Relaxed structures from a DFT study of interstitial H in a stack of amorphous HfO2 between Pt(111) electrodes

They can include metastable forms and reference structures, such as a clean host or a free molecule. Learned potentials proposed many of the starting structures, and made any amorphous part.

A periodic cell (HHf46O92Pt75), relaxed in r2SCAN:
214
Lattice="10.0476 0 0 0.3865 10.0402 0 -0.5314 -0.224 28.2501" pbc="T T T"
Pt 9.016 7.297 0.027
Pt 7.05 9.306 0.025
Pt 4.563 1.176 0.129
Pt 5.369 3.782 0.093
Pt 6.248 6.409 0.081
Pt 3.551 5.838 0.15
Pt 8.94 1.455 2.196
Pt 7.014 3.513 2.227
Pt 9.751 4.143 2.162
Pt 6.233 0.834 2.272
Pt 1.537 2.08 2.314
Pt 7.794 6.142 2.273
Pt 0.466 6.789 2.315
Pt 5.845 8.146 2.251
Pt 8.535 8.83 2.279
Pt 3.468 0.079 2.353
Pt 4.23 2.792 2.39
Pt 2.352 4.782 2.352
Pt 5.054 5.471 2.409
Pt 3.129 7.492 2.36
Pt 1.185 9.442 2.357
Pt 8.544 2.988 4.423
Pt 7.786 0.327 4.523
Pt 5.845 2.362 4.51
Pt 6.637 5.046 4.55
Pt 5.45 9.706 4.506
Pt 0.409 1.051 4.587
Pt 3.097 1.711 4.594
Pt 1.187 3.766 4.565
Pt 3.872 4.425 4.629
Pt 9.342 5.762 4.57
Pt 4.667 7.076 4.618
Pt 7.384 7.703 4.559
Pt 10.073 8.394 4.642
Pt 1.943 6.432 4.695
Pt 2.687 9.058 4.667
H 9.035 4.298 5.528
Pt 4.72 1.238 6.723
Pt 7.431 1.94 6.746
Pt 5.497 3.921 6.743
Pt 2.726 3.334 6.827
Pt 6.224 6.631 6.842
Pt 4.3 8.655 6.847
Pt 7.045 9.307 6.79
Pt 9.331 -0.017 6.904
Pt 1.967 0.639 6.87
Pt 0.046 2.66 6.884
Pt 3.522 6.002 6.927
Pt 8.937 7.356 6.908
Pt 8.155 4.68 6.957
Pt 0.814 5.34 7.051
Pt 1.538 8.015 7.074
Pt 4.338 2.787 8.96
Pt 3.604 0.235 9.098
Pt 6.267 0.833 9.078
Pt 1.638 2.285 9.134
Pt 7.043 3.434 9.13
Pt 5.204 5.451 9.07
Pt 5.897 8.252 9.145
Pt 8.923 1.541 9.236
Pt 2.362 4.95 9.208
Pt 7.785 6.309 9.216
Pt 3.175 7.658 9.199
Pt 9.658 4.225 9.33
Pt 1.235 9.718 9.31
Pt 0.372 6.97 9.384
Pt 8.545 8.949 9.367
O 5.294 4.745 11.087
O 2.816 5.038 11.211
O 3.234 7.83 11.267
O 0.935 0.135 11.382
O 9.294 4.278 11.371
Hf 3.862 3.149 11.524
O 9.999 6.826 11.508
Hf 4.86 6.719 11.627
Hf 8.987 0.834 11.863
Hf 7.192 4.114 11.853
O 3.744 1.031 11.955
Hf 1.389 8.204 12.05
Hf 7.941 7.985 12.131
O 5.849 8.398 12.08
O 7.16 0.008 12.201
Hf 0.997 4.934 12.24
O 7.006 6.125 12.326
O 7.978 2.402 12.588
O 5.46 2.964 12.74
O 2.19 3.155 12.666
O 9.648 9 12.969
Hf 5.279 0.211 13.131
O 0.136 1.68 13.297
O 1.846 6.537 13.29
Hf 2.099 1.17 13.37
O 4.65 6.441 13.593
O 2.217 9.09 13.691
O 7.262 4.258 14.042
O 0.101 4.482 14.01
O 7.757 7.748 14.156
O 3.985 1.56 14.375
Hf 8.849 2.814 14.447
O 4.663 9.107 14.524
Hf 6.522 6.123 14.632
Hf 3.237 7.522 14.626
O 6.41 0.905 14.742
Hf 5.58 2.882 14.849
Hf 9.37 8.853 15.151
O 8.928 0.939 15.385
O 1.849 1.225 15.395
O 0.31 7.168 15.477
O 5.057 4.607 15.6
Hf 0.801 5.342 15.772
O 2.717 5.809 15.828
O 7.337 2.905 16.147
Hf 3.685 0.261 16.163
O 9.834 3.394 16.213
O 5.406 7.029 16.151
O 7.736 6.014 16.302
O 3.118 8.391 16.465
O 7.975 8.9 16.571
O 4.924 1.909 16.674
Hf 7.019 0.848 16.824
O 0.524 9.365 16.782
Hf 0.439 1.402 16.907
Hf 4.235 5.664 17.25
Hf 8.26 4.419 17.412
O 5.74 9.551 17.502
Hf 6.772 7.634 17.645
O 2.15 0.493 17.746
O 0.24 5.271 17.745
O 8.731 1.245 17.93
Hf 1.766 8.425 18.008
O 6.038 4.431 18.095
O 3.265 4.041 18.156
Hf 4.832 2.792 18.51
O 0.944 2.699 18.618
O 2.548 6.487 18.583
O 6.556 1.611 18.85
O 5.105 6.858 18.757
O 7.817 6.178 18.898
O 4.086 1.127 19.337
O 8.344 3.743 19.252
Hf 1.468 4.623 19.354
O 0.344 7.983 19.529
O 7.409 8.575 19.453
Hf 2.124 1.327 19.675
O 2.8 8.915 19.689
Hf 8.611 1.819 19.906
Hf 5.76 0.062 20.037
O 0.251 0.521 19.957
Hf 6.628 4.746 20.135
Hf 3.738 7.133 20.311
O 4.973 3.586 20.384
Hf 8.749 7.29 20.424
O 2.321 3.039 20.787
O 0.121 5.39 20.854
O 2.648 5.482 21.001
O 7.446 0.703 21.104
O 5.089 8.576 21.2
Hf 1.259 9.05 21.216
O 5.13 5.883 21.341
O 7.352 3.266 21.375
O 9.74 2.535 21.524
O 7.688 5.833 21.547
O 2.332 0.539 21.648
O 5.054 1.073 21.695
Hf 3.815 3.985 22.039
O 0.035 7.698 22.095
O 2.645 7.767 22.084
O 7.776 8.33 22.216
Hf 8.963 4.26 22.345
Hf 6.216 7.16 22.471
Hf 6.654 1.823 22.745
Hf 1.36 6.138 22.7
O 0.109 0.089 22.786
Hf 1.169 1.919 22.755
Hf 3.901 -0.137 22.882
O 0.966 4.081 23.051
O 3.016 2.585 23.348
O 5.505 3.568 23.252
O 3.049 5.253 23.707
O 9.404 5.769 23.671
Hf 9.182 8.855 23.735
O 5.178 8.301 23.817
O 8.058 3.174 23.916
O 7.817 0.612 23.961
O 5.175 0.917 24.093
O 6.317 6.041 24.112
O 2.51 0.021 24.362
O 0.898 7.561 24.588
O 0.703 2.303 24.766
Hf 2.307 3.793 24.924
Hf 6.159 4.28 25.085
O 8.069 7.754 25.149
Hf 8.893 1.731 25.344
O -0.342 -0.142 25.469
Hf 9.38 6.179 25.596
Hf 5.859 7.624 25.581
Hf 1.935 8.957 25.643
O 4.262 3.298 25.69
Hf 5.055 1.331 25.981
O 6.822 2.252 26.02
O 0.983 4.981 25.967
O 7.975 4.771 26.051
O 3.797 8.138 26.177
O 6.247 9.498 26.296
O 5.425 5.802 26.362
Pt -0.409 2.263 28.018
Pt 7.874 4.441 28.124
Pt 0.483 4.953 28.109
Pt 1.445 0.274 28.166
Pt 6.986 1.808 28.198
Pt 2.191 2.898 28.229
Pt 1.062 7.664 28.177
Pt 3.735 8.273 28.232
Pt 9.251 9.688 28.229

A periodic cell (HHf46O92Pt75), relaxed in r2SCAN:
214
Lattice="10.0476 0 0 0.3865 10.0402 0 -0.5314 -0.224 28.2501" pbc="T T T"
Pt 9.003 7.308 0.041
Pt 7.037 9.318 0.033
Pt 9.764 9.924 0.001
Pt 4.541 1.179 0.122
Pt 5.34 3.784 0.057
Pt 3.539 5.851 0.132
Pt 6.238 6.415 0.082
Pt 8.918 1.488 2.22
Pt 6.981 3.545 2.198
Pt 9.732 4.163 2.17
Pt 6.215 0.86 2.266
Pt 1.525 2.1 2.312
Pt 2.339 4.796 2.336
Pt 7.781 6.165 2.281
Pt 0.448 6.793 2.34
Pt 5.833 8.168 2.251
Pt 8.523 8.853 2.292
Pt 1.177 9.441 2.343
Pt 3.451 0.093 2.354
Pt 4.209 2.811 2.373
Pt 5.033 5.493 2.394
Pt 3.118 7.5 2.354
Pt 8.477 3.095 4.429
Pt 7.769 0.36 4.529
Pt 5.824 2.384 4.496
Pt 6.611 5.077 4.538
Pt 5.446 9.723 4.503
Pt 0.4 1.008 4.558
Pt 3.082 1.734 4.591
Pt 1.197 3.847 4.578
Pt 3.869 4.446 4.622
Pt 9.306 5.739 4.601
Pt 4.665 7.096 4.618
Pt 7.38 7.722 4.566
Pt 10.052 8.388 4.642
Pt 1.931 6.456 4.702
Pt 2.688 9.061 4.663
H 0.008 2.614 5.271
Pt 4.711 1.247 6.712
Pt 7.431 1.958 6.74
Pt 5.506 3.934 6.736
Pt 2.741 3.347 6.842
Pt 8.178 4.667 6.837
Pt 6.229 6.635 6.84
Pt 4.307 8.665 6.849
Pt 7.049 9.322 6.793
Pt 9.328 -0.005 6.907
Pt 1.961 0.656 6.874
Pt 3.517 6.017 6.925
Pt 8.935 7.353 6.905
Pt 0.046 2.7 7.041
Pt 0.797 5.357 7.047
Pt 1.538 8.035 7.072
Pt 4.376 2.786 8.96
Pt 3.622 0.236 9.095
Pt 6.281 0.83 9.076
Pt 7.078 3.458 9.093
Pt 5.207 5.453 9.065
Pt 1.698 2.276 9.2
Pt 2.387 4.949 9.205
Pt 7.803 6.27 9.169
Pt 3.184 7.662 9.196
Pt 5.914 8.241 9.15
Pt 8.91 1.515 9.266
Pt 1.246 9.721 9.317
Pt 9.69 4.198 9.352
Pt 0.382 6.954 9.377
Pt 8.554 8.931 9.367
O 5.299 4.74 11.078
O 2.823 5.047 11.215
O 3.236 7.832 11.263
O 0.939 0.139 11.39
O 9.285 4.296 11.38
Hf 3.859 3.15 11.521
O 10.009 6.83 11.499
Hf 4.859 6.714 11.625
Hf 8.988 0.831 11.88
Hf 7.191 4.115 11.854
O 3.744 1.033 11.958
Hf 7.937 7.987 12.131
Hf 1.395 8.207 12.051
O 5.846 8.397 12.08
O 7.159 0.007 12.211
Hf 0.999 4.938 12.243
O 7.005 6.127 12.316
O 7.977 2.405 12.591
O 5.458 2.966 12.74
O 2.192 3.162 12.671
O 9.65 8.996 12.974
Hf 5.277 0.211 13.134
O 0.138 1.688 13.305
O 1.847 6.539 13.293
Hf 2.099 1.173 13.372
O 4.651 6.441 13.593
O 2.222 9.092 13.694
O 7.26 4.265 14.04
O 0.101 4.488 14.013
O 7.755 7.747 14.156
O 3.983 1.561 14.377
Hf 8.847 2.821 14.451
O 4.666 9.108 14.529
Hf 6.519 6.127 14.634
Hf 3.241 7.524 14.63
O 6.407 0.908 14.745
Hf 5.577 2.885 14.85
Hf 9.368 8.854 15.154
O 8.925 0.942 15.386
O 1.849 1.227 15.397
O 0.306 7.17 15.483
O 5.055 4.609 15.603
Hf 0.801 5.345 15.776
O 2.717 5.813 15.831
O 7.335 2.911 16.147
Hf 3.682 0.266 16.165
O 9.833 3.398 16.216
O 5.401 7.031 16.152
O 7.731 6.018 16.305
O 3.116 8.396 16.467
O 7.971 8.903 16.573
O 4.922 1.913 16.676
Hf 7.018 0.852 16.826
O 0.522 9.368 16.784
Hf 0.437 1.406 16.909
Hf 4.234 5.665 17.254
Hf 8.258 4.425 17.416
O 5.739 9.555 17.507
Hf 6.768 7.638 17.648
O 2.148 0.498 17.749
O 0.238 5.275 17.749
O 8.729 1.25 17.932
Hf 1.765 8.429 18.01
O 6.035 4.435 18.098
O 3.262 4.043 18.16
Hf 4.83 2.795 18.514
O 0.94 2.704 18.623
O 2.546 6.491 18.587
O 5.103 6.862 18.761
O 6.555 1.616 18.852
O 7.814 6.181 18.9
O 4.084 1.131 19.341
O 8.341 3.747 19.255
Hf 1.464 4.628 19.358
O 0.343 7.988 19.531
O 7.408 8.579 19.455
Hf 2.123 1.333 19.678
O 2.799 8.92 19.692
Hf 8.61 1.825 19.909
Hf 5.759 0.065 20.039
O 0.25 0.526 19.959
Hf 6.625 4.751 20.138
Hf 3.735 7.137 20.315
O 4.97 3.59 20.389
Hf 8.749 7.293 20.426
O 2.318 3.044 20.793
O 0.116 5.394 20.856
O 2.644 5.488 21.006
O 7.444 0.709 21.106
O 5.087 8.58 21.202
Hf 1.258 9.056 21.218
O 5.127 5.888 21.345
O 7.351 3.272 21.379
O 9.737 2.54 21.53
O 7.685 5.839 21.549
O 2.33 0.545 21.651
O 5.053 1.077 21.697
Hf 3.812 3.992 22.044
O 0.034 7.703 22.097
O 2.645 7.774 22.089
O 7.775 8.335 22.216
Hf 8.961 4.267 22.35
Hf 6.215 7.166 22.472
Hf 6.651 1.83 22.746
Hf 1.359 6.145 22.709
O 0.107 0.096 22.786
Hf 1.169 1.925 22.758
Hf 3.899 -0.133 22.883
O 0.964 4.088 23.055
O 5.501 3.573 23.256
O 3.014 2.593 23.355
O 3.047 5.26 23.714
O 9.401 5.777 23.675
Hf 9.18 8.863 23.736
O 5.179 8.307 23.819
O 8.052 3.183 23.923
O 7.814 0.62 23.961
O 5.172 0.923 24.095
O 6.318 6.047 24.114
O 2.506 0.029 24.362
O 0.897 7.568 24.588
O 0.7 2.311 24.77
Hf 2.304 3.799 24.932
Hf 6.163 4.285 25.086
O 8.067 7.764 25.152
Hf 8.892 1.736 25.346
O -0.343 -0.136 25.465
Hf 9.379 6.191 25.601
Hf 5.861 7.631 25.582
Hf 1.933 8.965 25.643
O 4.268 3.308 25.703
Hf 5.055 1.331 25.983
O 6.823 2.253 26.026
O 0.979 4.991 25.965
O 7.975 4.781 26.056
O 3.796 8.147 26.177
O 6.248 9.503 26.301
O 5.427 5.811 26.363
Pt -0.426 2.267 28.026
Pt 7.865 4.452 28.125
Pt 0.473 4.954 28.112
Pt 1.427 0.278 28.159
Pt 6.973 1.822 28.201
Pt 2.171 2.9 28.208
Pt 1.045 7.664 28.174
Pt 3.722 8.28 28.231

A periodic cell (HHf46O92Pt75), relaxed in r2SCAN:
214
Lattice="10.0476 0 0 0.3865 10.0402 0 -0.5314 -0.224 28.2501" pbc="T T T"
Pt 9.014 7.304 0.039
Pt 7.049 9.315 0.024
Pt 9.78 9.923 -0.002
Pt 4.558 1.179 0.123
Pt 5.375 3.784 0.09
Pt 3.551 5.839 0.145
Pt 6.249 6.415 0.084
Pt 8.93 1.488 2.217
Pt 7.01 3.525 2.234
Pt 9.744 4.155 2.166
Pt 5.84 8.156 2.249
Pt 3.457 0.083 2.349
Pt 6.221 0.847 2.264
Pt 1.548 2.105 2.284
Pt 2.344 4.788 2.349
Pt 7.791 6.153 2.28
Pt 0.452 6.793 2.34
Pt 8.53 8.847 2.283
Pt 1.183 9.448 2.35
Pt 4.228 2.8 2.381
Pt 5.048 5.48 2.406
Pt 3.122 7.492 2.362
Pt 7.763 0.346 4.513
Pt 0.408 1.062 4.524
Pt 5.843 2.374 4.504
Pt 8.543 3.083 4.46
Pt 6.626 5.056 4.545
Pt 5.442 9.709 4.498
Pt 3.086 1.724 4.584
Pt 1.159 3.786 4.571
Pt 3.856 4.428 4.619
Pt 9.319 5.722 4.596
Pt 4.664 7.078 4.618
Pt 7.385 7.704 4.557
Pt 10.057 8.387 4.646
Pt 1.928 6.435 4.698
Pt 2.679 9.057 4.667
H 9.511 1.348 6.014
Pt 4.706 1.232 6.712
Pt 5.485 3.928 6.737
Pt 7.396 1.942 6.752
Pt 2.733 3.336 6.825
Pt 8.159 4.659 6.833
Pt 6.222 6.623 6.84
Pt 4.303 8.648 6.849
Pt 7.03 9.294 6.785
Pt 1.965 0.634 6.867
Pt 0.049 2.75 6.924
Pt 3.519 6 6.923
Pt 8.925 7.321 6.906
Pt 0.796 5.354 7.029
Pt 9.697 9.937 6.968
Pt 1.553 8.002 7.082
Pt 4.356 2.772 8.958
Pt 3.617 0.22 9.098
Pt 6.278 0.816 9.077
Pt 1.661 2.263 9.143
Pt 7.064 3.446 9.095
Pt 5.197 5.441 9.07
Pt 8.928 1.526 9.24
Pt 2.373 4.936 9.189
Pt 7.794 6.263 9.171
Pt 3.18 7.649 9.209
Pt 5.904 8.23 9.155
Pt 9.677 4.203 9.316
Pt 1.247 9.706 9.333
Pt 0.379 6.958 9.384
Pt 8.539 8.921 9.39
O 5.287 4.738 11.088
O 2.797 5.02 11.194
O 3.237 7.818 11.275
O 0.946 0.135 11.399
O 9.286 4.284 11.355
Hf 3.855 3.14 11.52
O 10 6.821 11.506
Hf 4.873 6.721 11.623
Hf 7.189 4.111 11.846
Hf 8.991 0.831 11.866
O 3.739 1.025 11.955
Hf 7.942 7.987 12.135
Hf 1.392 8.196 12.055
O 5.852 8.4 12.09
O 7.163 0.011 12.207
Hf 0.988 4.93 12.235
O 7.011 6.124 12.311
O 7.984 2.406 12.579
O 5.46 2.947 12.733
O 2.188 3.152 12.671
O 9.65 8.995 12.973
Hf 5.278 0.215 13.132
O 0.133 1.678 13.303
O 1.846 6.527 13.292
Hf 2.095 1.165 13.368
O 4.654 6.439 13.59
O 2.219 9.082 13.698
O 7.251 4.257 14.034
O 0.09 4.481 14.005
O 7.756 7.743 14.158
O 3.98 1.56 14.375
Hf 8.841 2.813 14.447
O 4.665 9.11 14.527
Hf 6.519 6.123 14.633
Hf 3.244 7.519 14.628
O 6.41 0.912 14.741
Hf 5.574 2.883 14.846
Hf 9.368 8.851 15.153
O 8.924 0.938 15.387
O 1.847 1.218 15.396
O 0.303 7.165 15.478
O 5.052 4.607 15.601
Hf 0.8 5.34 15.766
O 2.716 5.81 15.829
O 7.334 2.909 16.145
O 5.401 7.029 16.15
Hf 3.678 0.264 16.162
O 9.833 3.393 16.21
O 7.731 6.013 16.303
O 3.116 8.392 16.466
O 7.969 8.901 16.57
O 4.922 1.908 16.673
Hf 7.017 0.85 16.825
O 0.52 9.363 16.784
Hf 0.435 1.402 16.907
Hf 4.232 5.664 17.252
Hf 8.26 4.421 17.412
O 5.74 9.552 17.513
Hf 6.768 7.635 17.648
O 2.145 0.494 17.747
O 0.239 5.271 17.74
O 8.727 1.246 17.931
Hf 1.765 8.425 18.008
O 6.034 4.433 18.095
O 3.261 4.04 18.155
Hf 4.829 2.793 18.51
O 0.939 2.702 18.618
O 2.546 6.488 18.584
O 5.102 6.859 18.759
O 6.553 1.615 18.85
O 7.815 6.179 18.898
O 4.081 1.13 19.337
O 8.341 3.744 19.251
Hf 1.464 4.625 19.354
O 0.342 7.984 19.53
O 7.408 8.575 19.454
Hf 2.12 1.331 19.675
O 2.798 8.917 19.69
Hf 8.608 1.822 19.907
Hf 5.756 0.062 20.033
O 0.248 0.524 19.957
Hf 6.624 4.748 20.135
Hf 3.734 7.134 20.313
O 4.969 3.589 20.384
Hf 8.748 7.29 20.425
O 2.317 3.043 20.786
O 0.115 5.392 20.851
O 2.643 5.486 21.003
O 7.442 0.705 21.102
O 5.087 8.578 21.199
Hf 1.257 9.053 21.216
O 5.126 5.885 21.342
O 7.35 3.267 21.374
O 9.737 2.537 21.525
O 7.684 5.835 21.547
O 2.329 0.544 21.648
O 5.051 1.074 21.692
Hf 3.811 3.99 22.041
O 0.033 7.7 22.095
O 2.644 7.772 22.086
O 7.775 8.331 22.216
Hf 8.96 4.263 22.346
Hf 6.213 7.163 22.47
Hf 6.65 1.826 22.742
Hf 1.358 6.142 22.705
O 0.106 0.093 22.785
Hf 1.167 1.923 22.756
Hf 3.898 -0.135 22.88
O 0.963 4.086 23.05
O 5.502 3.571 23.25
O 3.012 2.59 23.349
O 3.046 5.257 23.71
O 9.4 5.774 23.671
Hf 9.179 8.859 23.735
O 5.176 8.305 23.817
O 8.053 3.179 23.917
O 7.813 0.616 23.958
O 5.171 0.921 24.091
O 6.314 6.045 24.112
O 2.505 0.025 24.358
O 0.895 7.566 24.588
O 0.699 2.309 24.766
Hf 2.305 3.796 24.929
Hf 6.16 4.283 25.083
O 8.066 7.759 25.151
Hf 8.89 1.735 25.342
O -0.345 -0.138 25.467
Hf 9.375 6.184 25.596
Hf 5.857 7.627 25.581
Hf 1.933 8.963 25.641
O 4.267 3.304 25.687
Hf 5.056 1.336 25.98
O 6.822 2.255 26.022
O 0.98 4.991 25.964
O 7.973 4.776 26.052
O 3.793 8.139 26.177
O 6.245 9.502 26.295
O 5.429 5.806 26.365
Pt -0.408 2.269 28.014
Pt 7.878 4.447 28.126
Pt 0.485 4.95 28.109
Pt 1.444 0.277 28.157
Pt 6.992 1.815 28.205
Pt 2.198 2.905 28.197
Pt 1.057 7.663 28.187
Pt 3.733 8.275 28.231

A periodic cell (HHf46O92Pt75), relaxed in r2SCAN:
214
Lattice="10.0476 0 0 0.3865 10.0402 0 -0.5314 -0.224 28.2501" pbc="T T T"
Pt 9.016 7.312 0.021
Pt 7.049 9.32 0.014
Pt 4.558 1.183 0.107
Pt 5.375 3.788 0.073
Pt 3.557 5.849 0.125
Pt 6.255 6.418 0.066
Pt 9.739 4.162 2.147
Pt 8.928 1.491 2.22
Pt 7.009 3.529 2.228
Pt 5.84 8.164 2.235
Pt 3.459 0.092 2.34
Pt 6.224 0.853 2.252
Pt 1.529 2.101 2.289
Pt 2.345 4.801 2.317
Pt 7.791 6.159 2.264
Pt 0.452 6.799 2.315
Pt 3.123 7.506 2.346
Pt 8.528 8.853 2.27
Pt 1.179 9.462 2.348
Pt 4.213 2.805 2.357
Pt 5.052 5.489 2.387
Pt 7.778 0.359 4.51
Pt 5.818 2.386 4.473
Pt 8.549 3.073 4.459
Pt 1.166 3.8 4.525
Pt 6.629 5.059 4.528
Pt 7.386 7.711 4.54
Pt 5.445 9.723 4.486
Pt 0.386 1.073 4.568
Pt 3.066 1.73 4.566
Pt 3.856 4.444 4.589
Pt 9.319 5.72 4.576
Pt 4.668 7.095 4.6
Pt 10.056 8.38 4.607
Pt 1.933 6.444 4.673
Pt 2.671 9.069 4.658
Pt 4.68 1.239 6.696
Pt 7.326 1.961 6.708
Pt 5.473 3.953 6.72
Pt 0.094 2.75 6.821
Pt 2.746 3.353 6.798
Pt 8.163 4.66 6.818
Pt 6.229 6.633 6.825
Pt 4.302 8.655 6.838
Pt 7.028 9.297 6.77
Pt 1.958 0.638 6.852
Pt 3.525 6.013 6.904
Pt 8.933 7.323 6.879
Pt 9.734 9.925 6.874
Pt 0.802 5.353 7.005
Pt 1.555 7.992 7.07
H 8.938 1.55 7.297
Pt 4.361 2.784 8.941
Pt 3.615 0.233 9.085
Pt 6.28 0.828 9.072
Pt 1.652 2.276 9.109
Pt 7.071 3.452 9.091
Pt 5.208 5.453 9.055
Pt 5.918 8.245 9.142
Pt 2.377 4.944 9.169
Pt 7.808 6.274 9.151
Pt 3.195 7.655 9.196
Pt 8.934 1.542 9.329
Pt 9.683 4.214 9.286
Pt 1.248 9.721 9.311
Pt 0.395 6.979 9.369
Pt 8.553 8.94 9.358
O 5.296 4.739 11.071
O 2.802 5.018 11.177
O 9.296 4.279 11.335
O 3.247 7.819 11.261
O 0.951 0.131 11.39
Hf 3.866 3.14 11.505
O 10.001 6.824 11.493
Hf 4.88 6.718 11.611
Hf 7.2 4.107 11.834
Hf 9.002 0.826 11.889
O 3.752 1.025 11.94
Hf 1.401 8.193 12.041
Hf 7.954 7.981 12.122
O 5.862 8.396 12.069
O 7.172 0.002 12.209
Hf 0.994 4.926 12.22
O 7.021 6.121 12.295
O 7.988 2.406 12.586
O 5.466 2.955 12.723
O 2.197 3.15 12.653
O 9.663 8.986 12.972
Hf 5.286 0.208 13.121
O 0.148 1.684 13.309
O 1.855 6.525 13.276
Hf 2.107 1.163 13.357
O 4.663 6.437 13.578
O 2.232 9.08 13.682
O 7.259 4.261 14.027
O 0.098 4.483 13.994
O 7.763 7.738 14.145
O 3.989 1.556 14.36
Hf 8.849 2.818 14.445
O 4.676 9.103 14.516
Hf 6.527 6.122 14.623
Hf 3.25 7.516 14.615
O 6.414 0.907 14.733
Hf 5.583 2.881 14.834
Hf 9.375 8.847 15.146
O 8.929 0.936 15.377
O 1.859 1.214 15.386
O 0.315 7.163 15.47
O 5.058 4.603 15.592
Hf 0.809 5.338 15.756
O 2.725 5.806 15.816
O 7.343 2.908 16.135
O 5.408 7.026 16.14
Hf 3.688 0.26 16.151
O 9.844 3.393 16.203
O 7.739 6.013 16.294
O 3.123 8.389 16.453
O 7.976 8.899 16.561
O 4.928 1.906 16.662
Hf 7.025 0.848 16.813
O 0.527 9.361 16.774
Hf 0.445 1.399 16.896
Hf 4.24 5.66 17.241
Hf 8.268 4.421 17.404
O 5.746 9.549 17.501
Hf 6.775 7.633 17.638
O 2.155 0.49 17.736
O 0.247 5.271 17.731
O 8.736 1.245 17.919
Hf 1.773 8.422 17.997
O 3.269 4.038 18.145
O 6.043 4.431 18.084
Hf 4.838 2.791 18.498
O 0.949 2.699 18.606
O 2.554 6.485 18.573
O 5.111 6.854 18.748
O 6.562 1.612 18.838
O 7.823 6.176 18.887
O 8.35 3.743 19.242
O 4.09 1.128 19.326
Hf 1.472 4.622 19.343
O 7.415 8.573 19.443
O 0.35 7.982 19.518
Hf 2.129 1.328 19.664
O 2.806 8.914 19.678
O 0.256 0.521 19.945
Hf 8.616 1.819 19.896
Hf 5.764 0.06 20.023
Hf 6.631 4.747 20.124
Hf 3.742 7.132 20.302
O 4.976 3.587 20.373
Hf 8.756 7.288 20.414
O 2.325 3.04 20.776
O 0.124 5.391 20.841
O 2.651 5.483 20.99
O 7.449 0.703 21.092
O 5.093 8.576 21.187
Hf 1.264 9.051 21.204
O 5.134 5.884 21.331
O 7.357 3.266 21.363
O 9.745 2.535 21.512
O 7.691 5.834 21.536
O 2.336 0.541 21.636
O 5.059 1.074 21.682
Hf 3.818 3.987 22.029
O 0.04 7.699 22.084
O 2.65 7.768 22.073
O 7.782 8.331 22.204
Hf 8.968 4.261 22.334
Hf 6.22 7.163 22.458
Hf 6.657 1.825 22.731
Hf 1.174 1.921 22.744
Hf 1.365 6.139 22.691
O 0.112 0.092 22.772
Hf 3.905 -0.135 22.87
O 0.97 4.083 23.039
O 5.51 3.57 23.239
O 3.02 2.587 23.338
O 3.053 5.255 23.698
O 9.408 5.772 23.657
Hf 9.186 8.859 23.723
O 5.183 8.305 23.804
O 7.819 0.615 23.949
O 8.063 3.176 23.904
O 5.177 0.921 24.081
O 6.321 6.045 24.1
O 2.508 0.024 24.345
O 0.9 7.566 24.576
O 0.708 2.307 24.756
Hf 2.311 3.794 24.916
Hf 6.163 4.285 25.072
O 8.072 7.759 25.137
Hf 8.897 1.735 25.33
O -0.338 -0.137 25.455
Hf 9.381 6.185 25.582
Hf 5.863 7.628 25.568
Hf 1.937 8.963 25.629
O 4.271 3.303 25.677
Hf 5.066 1.335 25.969
O 6.831 2.257 26.013
O 7.975 4.78 26.035
O 0.985 4.989 25.951
O 3.8 8.145 26.163
O 5.426 5.807 26.349
O 6.254 9.502 26.283
Pt -0.41 2.275 28.006
Pt 7.885 4.455 28.11
Pt 0.491 4.962 28.089
Pt 1.443 0.284 28.152
Pt 6.992 1.825 28.199
Pt 2.193 2.907 28.195
Pt 1.059 7.676 28.174
Pt 3.736 8.283 28.217
Pt 9.248 9.708 28.243
